Relaxed point defects in NdInAg2 (Fm-3m)

Each is one defect in a periodic cell, named by the atoms that it adds and removes. Nearby atoms may have rearranged, and its site needn't be the most stable one. Unless it was free, the lattice is the bulk crystal's, which may come from another functional.

One In vacancy (Ag24In11Nd12), relaxed in r2SCAN:
47
Lattice="0 7.0861 -7.0861 0 -7.0861 -7.0861 -10.6291 0 10.6291" pbc="T T T"
Ag -1.755 -1.698 -8.863
Ag -1.788 1.698 -8.852
Nd -3.454 -3.543 -7.083
In -3.566 -0.014 -7.087
Nd -3.486 3.543 -7.084
In -0.009 3.543 -7.097
Ag -5.332 -1.823 -5.352
Ag -5.308 1.814 -5.356
Ag -1.772 -5.399 -5.315
Ag -1.772 -1.688 -5.315
Ag -1.772 1.694 -5.315
Ag -1.772 5.392 -5.315
In -3.544 -3.543 -3.554
Nd -7.087 -3.543 -3.514
Nd -0.089 -3.543 -3.546
Nd -10.561 0.001 -3.546
In -7.086 0 -3.543
Nd -3.611 -0.001 -3.54
In -3.534 3.543 -3.532
Nd -0.057 3.543 -3.545
Ag -1.788 -1.698 -1.766
Ag -1.755 1.698 -1.777
Ag -5.306 -5.268 -1.73
Ag -8.864 -1.814 -1.73
Ag -5.306 -1.818 -1.73
Ag -8.84 1.823 -1.734
Ag -5.336 1.829 -1.728
Ag -5.336 5.257 -1.728
Nd -7.086 -7.067 0
In -7.086 -3.543 0
In -10.606 0.014 0.001
Nd -7.086 -0.019 0
In -3.566 0.014 -0.001
Ag -8.866 -5.268 1.73
Ag -8.866 -1.818 1.73
Ag -5.308 -1.814 1.73
Ag -8.837 1.829 1.728
Ag -5.332 1.823 1.734
Ag -8.837 5.257 1.728
Nd -7.085 -3.543 3.514
Nd -10.561 -0.001 3.54
In -7.086 0 3.543
Nd -3.611 0.001 3.546
In -10.628 -3.543 3.554
Ag -8.84 -1.823 5.352
Ag -8.864 1.814 5.356
In -10.606 -0.014 7.087
